Relaxed structures from a DFT study of one Sr atom on free-standing monolayer h-BN with a single N vacancy

They can include metastable forms and reference structures, such as a clean host or a free molecule. Learned potentials proposed many of the starting structures, and made any amorphous part.

A slab (B36N35Sr, net moment 1 μB), relaxed in r2SCAN+rVV10:
72
Lattice="14.9964 0 0 -7.4982 12.9873 0 0 0 14" pbc="T T F"
B 7.502 11.61 5.585
B -0.003 2.902 5.707
N -0.002 4.343 5.696
B 1.25 5.056 5.744
N 7.497 8.655 5.713
B 6.26 9.395 5.743
B 8.735 9.392 5.748
N 6.272 10.856 5.727
N 8.726 10.852 5.733
N -2.486 4.305 5.813
N 2.481 4.303 5.803
B 3.739 5.032 5.843
B -1.255 5.057 5.75
N -1.254 6.498 5.788
N 1.251 6.498 5.784
N 3.748 6.483 5.818
N 6.247 6.479 5.812
N 8.746 6.479 5.815
N 11.245 6.483 5.824
B -2.506 7.218 5.832
B -0.001 7.221 5.82
B 2.503 7.218 5.826
B 5.001 7.211 5.81
B 7.496 7.205 5.776
B 9.992 7.21 5.815
N 5.01 8.663 5.807
N 9.985 8.661 5.813
N -1.196 2.129 5.867
N 1.188 2.124 5.853
B 2.462 2.846 5.883
B 12.528 2.85 5.895
N 4.985 4.307 5.913
N 7.496 4.31 5.941
N 10.006 4.308 5.92
B 6.242 5.031 5.888
B 8.75 5.032 5.892
B 11.253 5.033 5.85
N -2.509 8.66 5.896
N -0.001 8.662 5.913
N 2.507 8.661 5.891
B -3.763 9.383 5.9
B 3.761 9.385 5.894
N 3.706 2.141 6.04
B 4.972 2.861 6.013
B 7.496 2.865 6.037
B 10.019 2.862 6.02
B -1.257 9.382 5.96
B 1.255 9.383 5.957
N -3.774 10.822 6.007
N 3.774 10.824 6.001
B -5.034 11.546 5.986
B 5.034 11.549 5.982
B 0.977 0.631 6.115
B 14.008 0.644 6.136
B 3.65 0.694 6.139
B 6.22 0.705 6.129
B 8.772 0.706 6.13
B 11.342 0.696 6.143
N 6.232 2.149 6.08
N 8.759 2.15 6.083
N 11.285 2.143 6.051
N -1.26 10.822 6.064
N 1.259 10.823 6.063
B -2.524 11.538 6.088
B -0.001 11.539 6.098
B 2.522 11.539 6.085
N -2.555 12.979 6.147
N -0.002 12.982 6.14
N 2.551 12.98 6.148
N -5.135 12.964 6.189
N 5.13 12.966 6.192
Sr 0.029 2.089 8.415

A slab (B36N35Sr, net moment 1 μB), relaxed in r2SCAN+rVV10:
72
Lattice="14.9964 0 0 -7.4982 12.9873 0 0 0 14" pbc="T T F"
B 7.603 11.701 5.62
B 0.98 0.454 5.746
N 1.139 2.029 5.716
B 2.415 2.796 5.738
N 2.452 4.266 5.7
B 1.222 5.024 5.732
B 3.711 5.016 5.731
N 3.734 6.476 5.714
B 2.49 7.207 5.749
B 4.99 7.224 5.721
N 5.014 8.687 5.709
B 6.272 9.446 5.692
N 6.309 10.927 5.657
N -0.026 4.302 5.803
N 4.962 4.299 5.803
B 6.218 5.035 5.831
N 1.238 6.474 5.763
N 6.23 6.485 5.764
B 7.479 7.218 5.802
N 2.504 8.656 5.803
N 7.492 8.67 5.753
B 3.759 9.394 5.789
N 3.684 2.117 5.892
B -0.042 2.854 5.862
B 4.949 2.853 5.897
N 7.467 4.313 5.934
B -1.268 5.032 5.912
N -1.261 6.476 5.913
N 8.725 6.486 5.901
B -0.009 7.199 5.864
N -0.001 8.645 5.932
B 1.252 9.372 5.912
B 8.735 9.385 5.887
N -6.247 10.83 5.91
N 3.775 10.836 5.901
B 5.042 11.572 5.925
N 6.207 2.144 6.007
B 7.466 2.868 6.013
N 9.974 4.316 6.042
N 12.48 4.312 6.019
B 8.721 5.039 5.958
B 11.227 5.036 6.016
N 11.23 6.479 5.984
B -2.511 7.197 5.976
B 9.978 7.205 5.955
N -2.505 8.638 6.025
N 9.982 8.649 5.98
B -1.253 9.362 6.023
N 1.256 10.815 6.005
B 2.516 11.539 6.016
B 3.663 0.68 6.064
B 6.21 0.7 6.078
B 8.741 0.707 6.107
N 8.724 2.152 6.096
B 9.978 2.872 6.115
B 12.483 2.871 6.131
B -3.758 9.356 6.053
N -3.753 10.794 6.138
N -1.254 10.807 6.092
B -5.004 11.504 6.097
B -2.512 11.521 6.134
B -0.002 11.529 6.072
N -2.553 12.966 6.121
N -0.02 12.975 6.098
N 2.511 12.98 6.116
B 11.275 0.708 6.19
N 11.237 2.154 6.199
N 13.745 2.151 6.175
N -5.111 12.943 6.173
N 5.056 12.982 6.238
B 13.82 0.716 6.448
Sr 1.098 1.187 8.38

A slab (B36N35Sr, net moment 1 μB), relaxed in r2SCAN+rVV10:
72
Lattice="14.9964 0 0 -7.4982 12.9873 0 0 0 14" pbc="T T F"
B 13.83 0.515 5.624
N 13.806 2.025 5.656
B 12.541 2.796 5.692
N 12.512 4.266 5.705
B 11.257 5.018 5.718
N 11.237 6.48 5.71
B -2.505 7.193 5.745
B 9.984 7.23 5.727
N 9.963 8.696 5.697
B -3.762 9.383 5.731
B 8.709 9.462 5.734
N -6.315 10.952 5.714
B 7.394 11.869 5.732
N 11.259 2.129 5.756
B 10.008 2.865 5.802
N 9.997 4.314 5.761
B -1.245 5.001 5.782
B 8.748 5.05 5.825
N -1.257 6.457 5.796
N 8.737 6.505 5.796
N -2.514 8.644 5.76
N -3.764 10.824 5.804
B 11.257 0.695 5.891
N 8.75 2.153 5.901
B 0 2.801 5.919
N -0.004 4.266 5.892
N 7.498 4.328 5.927
B -0.011 7.182 5.903
B 7.492 7.238 5.888
N -0.014 8.631 5.926
N 7.486 8.702 5.882
B -1.262 9.36 5.86
N -1.263 10.806 5.912
B -2.51 11.535 5.913
B -5.01 11.562 5.863
N 5.003 12.947 5.917
B 6.243 0.711 6.014
B 8.747 0.708 5.955
N 6.247 2.156 6.038
B 7.499 2.879 5.954
B 1.234 5.005 6.004
B 6.247 5.052 6.003
N 1.237 6.457 5.994
N 6.249 6.504 5.995
B 1.233 9.356 6.016
N 1.232 10.802 6.022
B -0.013 11.528 5.974
N -2.509 12.975 6.019
N -0.006 12.974 5.984
N 2.497 12.97 5.982
B 3.74 0.707 6.13
B 4.994 2.875 6.108
N 2.486 4.289 6.103
N 4.997 4.321 6.085
B 3.738 5.029 6.094
N 3.745 6.482 6.084
B 2.485 7.189 6.059
B 4.997 7.223 6.065
N 2.485 8.635 6.082
N 5.004 8.679 6.109
B 3.732 9.366 6.125
B 6.252 9.437 6.053
N 3.723 10.804 6.133
B 2.48 11.528 6.051
B 4.963 11.533 6.093
N 1.215 2.086 6.231
N 3.743 2.145 6.193
B 2.472 2.836 6.18
N 6.262 10.903 6.16
N -5.014 12.962 6.176
B 1.207 0.632 6.45
Sr 7.964 11.421 8.376

A slab (B36N35Sr, net moment 1 μB), relaxed in r2SCAN+rVV10:
72
Lattice="14.9964 0 0 -7.4982 12.9873 0 0 0 14" pbc="T T F"
Sr 7.01 11.431 5.619
B 13.771 0.651 7.551
N 13.764 2.107 7.762
N 11.236 2.169 7.799
B 12.507 2.859 7.809
N -6.283 10.931 7.827
N 4.994 12.986 7.826
B 11.237 0.731 7.868
B 9.984 2.899 7.883
N 9.98 4.346 7.901
N 12.493 4.312 7.882
B 11.24 5.054 7.891
N 11.232 6.507 7.899
B -2.504 7.214 7.926
B 9.981 7.249 7.919
N -5.024 8.705 7.877
N -2.504 8.66 7.906
B -3.751 9.391 7.865
B 8.725 9.464 7.935
N -3.743 10.83 7.862
B -4.982 11.558 7.903
B -2.5 11.553 7.947
N 4.982 0.007 8.021
N 7.486 0.011 8.016
N 9.988 0.013 7.98
B 6.231 0.732 8.045
B 8.735 0.736 7.984
N 8.731 2.181 7.957
B 7.479 2.904 8.041
B -1.253 5.029 7.982
B 8.731 5.077 7.985
N -1.256 6.481 7.993
N 8.729 6.53 7.991
B -1.253 9.381 7.977
N -1.252 10.827 7.975
B -0.006 11.553 8.024
B 3.722 0.72 8.114
N 6.228 2.178 8.099
B -0.019 2.825 8.074
N -0.015 4.29 8.098
N 7.48 4.353 8.064
B -0.008 7.206 8.087
B 7.486 7.264 8.101
N -0.005 8.656 8.067
N 7.491 8.727 8.106
B 1.243 9.385 8.136
N 1.244 10.831 8.086
B 2.491 11.559 8.087
B 4.99 11.586 8.137
N -5.02 12.972 8.09
N 3.72 2.154 8.247
B 4.971 2.89 8.199
N 4.981 4.339 8.236
B 1.226 5.025 8.211
B 6.23 5.075 8.168
N 1.238 6.481 8.196
N 6.24 6.53 8.196
N 2.495 8.668 8.237
N 3.744 10.848 8.197
N 1.173 2.05 8.344
B 2.437 2.821 8.309
N 2.466 4.291 8.292
B 3.721 5.043 8.279
N 3.741 6.505 8.286
B 2.486 7.217 8.251
B 4.994 7.255 8.268
N 5.014 8.721 8.299
B 3.742 9.407 8.267
B 6.268 9.487 8.261
N 6.295 10.976 8.284
B 7.579 11.9 8.255
B 1.15 0.542 8.381

A slab (B36N35Sr, net moment 1 μB), relaxed in r2SCAN+rVV10:
72
Lattice="14.9964 0 0 -7.4982 12.9873 0 0 0 14" pbc="T T F"
Sr 13.889 1.192 5.618
B 1.172 0.716 7.554
B 3.718 0.707 7.81
N 1.249 2.15 7.827
N 3.756 2.152 7.801
N 5.11 12.942 7.824
N -5.06 12.981 7.761
B 6.253 0.706 7.892
B 8.784 0.699 7.921
B 11.332 0.678 7.934
N 6.27 2.151 7.903
B 2.511 2.87 7.87
B 5.015 2.87 7.885
B 3.755 9.355 7.95
N 1.252 10.806 7.909
N 3.751 10.794 7.863
B -0.001 11.528 7.928
B 2.509 11.52 7.867
B 5.002 11.503 7.904
N -2.514 12.979 7.883
N 0.017 12.974 7.901
N 2.551 12.965 7.878
N 8.787 2.143 7.992
B 7.528 2.867 7.986
N 2.513 4.311 7.983
N 5.02 4.315 7.959
B 3.766 5.035 7.986
B 6.272 5.038 8.042
N 3.764 6.478 8.018
B 2.508 7.196 8.027
B 5.015 7.204 8.047
N 2.503 8.637 7.978
N 5.012 8.648 8.023
B 1.251 9.362 7.979
N -1.259 10.814 7.994
B -2.519 11.538 7.983
N 11.31 2.116 8.106
B 0.039 2.854 8.139
B 10.045 2.852 8.101
N 7.526 4.312 8.065
B 1.266 5.031 8.09
N 1.258 6.475 8.089
N 6.269 6.484 8.1
B 0.006 7.199 8.138
N -0.001 8.644 8.069
B -1.255 9.371 8.088
B 6.259 9.383 8.115
N -3.778 10.835 8.098
N 6.244 10.828 8.092
B -5.045 11.571 8.074
B 14.017 0.453 8.249
N 0.023 4.302 8.199
N 10.031 4.297 8.196
B 8.776 5.034 8.168
N -1.241 6.473 8.238
N 8.764 6.484 8.236
B 7.514 7.216 8.199
N -2.506 8.655 8.196
N 7.502 8.668 8.248
B -3.761 9.393 8.21
N -1.142 2.028 8.283
B 12.579 2.795 8.261
N -2.454 4.265 8.3
B -1.224 5.023 8.269
B 11.283 5.015 8.268
N -3.737 6.475 8.285
B -2.493 7.206 8.251
B 10.004 7.223 8.278
N 9.98 8.685 8.29
B 8.722 9.445 8.308
N 8.685 10.925 8.343
B 7.391 11.698 8.382

A slab (B36N35Sr, net moment 1 μB), relaxed in r2SCAN+rVV10:
72
Lattice="14.9964 0 0 -7.4982 12.9873 0 0 0 14" pbc="T T F"
Sr 13.414 0.348 5.624
B 7.453 11.599 7.548
N -1.175 2.084 7.844
N 7.496 8.646 7.797
B 8.729 9.401 7.812
N 6.245 10.82 7.823
N 8.708 10.864 7.764
B 12.556 2.827 7.949
B 0.019 2.895 7.912
N -2.473 4.286 7.892
N 0.008 4.333 7.87
B -1.242 5.044 7.876
B 1.257 5.047 7.946
B 11.267 5.021 7.93
N -1.251 6.49 7.914
N 6.254 6.471 7.947
N 8.753 6.471 7.902
N 11.25 6.475 7.909
B -2.504 7.213 7.934
B 7.502 7.197 7.879
B 9.996 7.208 7.896
N 9.981 8.662 7.888
B 6.252 9.367 7.864
N 2.497 4.312 8.013
N 10.018 4.296 7.998
B 3.749 5.03 8.034
B 6.253 5.025 8.029
B 8.761 5.023 7.985
N 1.252 6.491 7.971
N 3.752 6.478 8.004
B -0.001 7.213 7.978
B 2.503 7.207 8.016
B 5.004 7.197 7.973
N 5.005 8.645 7.973
N -2.514 8.659 7.998
B -3.77 9.388 7.987
N 11.302 2.125 8.117
N 1.224 2.154 8.087
B 2.483 2.863 8.106
B 10.032 2.852 8.107
N 4.999 4.305 8.085
N 7.509 4.302 8.057
N -0.005 8.656 8.065
N 2.503 8.65 8.078
B -1.262 9.378 8.088
B 1.251 9.372 8.131
B 3.758 9.366 8.08
N -3.791 10.83 8.1
B 5.031 11.516 8.136
B -5.061 11.558 8.075
N 3.724 2.144 8.236
N 6.247 2.144 8.225
N 8.774 2.14 8.194
B 4.987 2.86 8.186
B 7.509 2.859 8.161
N -1.267 10.819 8.193
N 1.256 10.815 8.232
N 3.769 10.806 8.193
B -2.534 11.537 8.208
B -0.005 11.532 8.246
B 14.091 0.621 8.268
B 3.661 0.7 8.301
B 6.227 0.701 8.27
B 8.779 0.698 8.265
B 11.349 0.686 8.265
B 2.52 11.525 8.264
N -5.138 12.978 8.34
N -2.55 12.978 8.284
N 0.005 12.975 8.28
N 2.561 12.97 8.299
N 5.155 12.952 8.287
B 1.042 0.724 8.376

A slab (B36N35Sr, net moment 1 μB), relaxed in r2SCAN+rVV10:
72
Lattice="14.9964 0 0 -7.4982 12.9873 0 0 0 14" pbc="T T F"
N 2.489 8.613 5.738
B 1.237 9.34 5.749
B 3.734 9.331 5.734
N 3.723 10.773 5.729
N 3.756 6.461 5.832
B -0.004 7.174 5.821
B 2.496 7.17 5.801
B 5.004 7.183 5.815
N -2.513 8.632 5.832
N -0.011 8.62 5.773
N 4.995 8.627 5.766
B -1.261 9.351 5.805
B 6.24 9.355 5.811
N -1.259 10.795 5.838
N 1.236 10.785 5.756
N 6.22 10.801 5.819
B -0.01 11.514 5.819
B 2.481 11.505 5.756
B 4.956 11.488 5.783
N 2.507 12.947 5.805
B 8.757 0.687 5.855
B 11.263 0.67 5.852
N 8.773 2.131 5.898
N 11.289 2.107 5.908
B 10.03 2.844 5.905
B 7.519 2.857 5.949
N 7.519 4.303 5.936
N 10.021 4.289 5.923
B 6.266 5.024 5.931
B 8.769 5.023 5.919
B 11.276 4.998 5.928
N -1.253 6.454 5.854
N 1.249 6.45 5.854
N 6.261 6.472 5.866
N 8.756 6.474 5.911
N 11.25 6.459 5.901
B -2.5 7.185 5.856
B 7.508 7.2 5.88
B 9.998 7.206 5.908
N 7.495 8.656 5.88
N 9.972 8.669 5.924
B -3.759 9.373 5.88
B 8.718 9.423 5.945
N -3.762 10.808 5.928
B -2.507 11.529 5.942
N 5.007 12.92 5.854
N 0.007 12.958 5.87
B 13.825 0.512 5.997
B 6.258 0.694 5.986
N 6.269 2.14 6.024
B 12.567 2.78 5.99
N 12.53 4.247 5.971
N 5.019 4.304 6.007
B -1.237 5.007 5.956
B 1.252 5.012 6.019
B 3.767 5.023 5.964
B 7.373 11.646 5.957
N -1.146 1.992 6.121
B 5.017 2.86 6.124
N 0.001 4.298 6.086
N 2.523 4.309 6.095
N 8.675 10.913 6.054
B -4.985 11.586 6.142
N -2.484 12.967 6.065
B 3.754 0.674 6.34
N 3.778 2.15 6.359
B -0.013 2.883 6.468
B 2.566 2.911 6.452
N -4.935 12.931 6.529
N 1.301 2.381 6.981
Sr -6.547 12.952 8.199
B 0.8 2.522 8.271

A slab (B36N35Sr, net moment 1 μB), relaxed in r2SCAN+rVV10:
72
Lattice="14.9964 0 0 -7.4982 12.9873 0 0 0 14" pbc="T T F"
B 1.164 0.538 5.623
N 1.189 2.047 5.656
B 2.453 2.818 5.691
N 2.483 4.288 5.706
B 3.737 5.04 5.719
N 3.758 6.502 5.711
B 2.503 7.215 5.745
B 5.011 7.252 5.728
N 5.031 8.719 5.699
B 3.76 9.405 5.73
B 6.286 9.484 5.736
N 6.314 10.974 5.715
B 7.601 11.89 5.732
N 3.736 2.151 5.754
B 4.987 2.887 5.801
N 4.997 4.336 5.762
B 1.243 5.023 5.783
B 6.247 5.072 5.827
N 1.255 6.479 5.797
N 6.257 6.527 5.799
N 2.512 8.666 5.759
N 3.762 10.847 5.802
B 3.737 0.717 5.887
N 6.244 2.175 5.899
B -0.003 2.824 5.92
N 0.002 4.288 5.893
N 7.497 4.35 5.929
B 0.009 7.204 5.904
B 7.503 7.26 5.891
N 0.013 8.654 5.925
N 7.508 8.724 5.885
B 1.261 9.383 5.859
N 1.261 10.829 5.909
B 2.508 11.557 5.91
B 5.008 11.585 5.863
N -5.004 12.969 5.913
N 4.999 0.005 5.977
N 7.503 0.009 5.98
N 10.006 0.011 6.016
B 6.248 0.73 5.952
B 8.751 0.734 6.011
N 8.748 2.179 6.038
B 7.495 2.901 5.954
B -1.236 5.027 6.006
B 8.748 5.074 6.005
N -1.239 6.479 5.995
N 8.746 6.527 5.998
B -1.235 9.379 6.015
N -1.234 10.825 6.019
B -2.482 11.55 6.048
B 0.011 11.55 5.971
B 11.254 0.729 6.129
B 10.001 2.897 6.109
N -2.488 4.311 6.105
N 9.997 4.343 6.088
B 11.257 5.052 6.096
N -3.747 6.504 6.087
B -2.487 7.211 6.061
B 9.998 7.245 6.068
N -5.006 8.701 6.111
N -2.487 8.657 6.082
B -3.734 9.388 6.124
B 8.743 9.459 6.055
N -3.725 10.827 6.131
B -4.964 11.555 6.09
N -1.218 2.108 6.231
N 11.252 2.167 6.194
B 12.522 2.858 6.181
N -6.264 10.925 6.159
N 5.012 12.984 6.175
B 13.787 0.655 6.453
Sr 7.023 11.448 8.377

A slab (B36N35Sr, net moment 1 μB), relaxed in r2SCAN+rVV10:
72
Lattice="14.9964 0 0 -7.4982 12.9873 0 0 0 14" pbc="T T F"
Sr 1.561 0.34 5.622
B 7.532 11.592 7.55
N 1.164 2.078 7.838
N 7.49 8.639 7.806
B 6.256 9.394 7.82
N 8.741 10.814 7.825
N 6.277 10.857 7.771
B 2.429 2.82 7.944
B -0.03 2.889 7.906
N -0.019 4.326 7.865
N 2.462 4.28 7.887
B -1.268 5.041 7.949
B 1.231 5.038 7.874
B 3.719 5.014 7.931
N 1.241 6.484 7.918
N 3.735 6.468 7.914
N 6.233 6.464 7.911
B 2.493 7.207 7.94
B 4.989 7.201 7.904
B 7.483 7.191 7.89
N 5.005 8.656 7.897
B 8.734 9.36 7.871
N 4.967 4.289 8.002
N 12.489 4.305 8.019
B 6.225 5.017 7.994
B 8.732 5.018 8.044
B 11.237 5.024 8.045
N -1.263 6.484 7.979
N 8.732 6.465 7.96
N 11.233 6.471 8.016
B -2.514 7.2 8.027
B -0.01 7.207 7.986
B 9.982 7.191 7.986
N 9.981 8.638 7.982
N 2.503 8.653 8.009
B 3.759 9.381 7.998
N -1.235 2.147 8.085
N 3.683 2.119 8.115
B 4.954 2.845 8.11
B 12.503 2.857 8.111
N 7.477 4.295 8.07
N 9.987 4.298 8.099
N -2.514 8.644 8.091
N -0.006 8.649 8.078
B -3.768 9.359 8.09
B -1.261 9.366 8.144
B 1.251 9.371 8.101
N 3.78 10.823 8.112
B -5.042 11.51 8.138
B 5.05 11.552 8.084
N 6.212 2.134 8.204
N 8.739 2.138 8.241
N 11.262 2.138 8.247
B 7.477 2.852 8.174
B 9.998 2.853 8.2
N -3.78 10.8 8.199
N -1.267 10.808 8.246
N 1.256 10.813 8.21
B 2.523 11.53 8.223
B 0.895 0.615 8.268
B 3.636 0.679 8.265
B 6.206 0.692 8.276
B 8.759 0.695 8.286
B 11.325 0.694 8.312
B -2.531 11.519 8.273
B -0.006 11.525 8.261
N -5.166 12.946 8.286
N -2.572 12.963 8.305
N -0.016 12.969 8.295
N 2.539 12.972 8.3
N 5.128 12.972 8.347
B 13.944 0.718 8.378
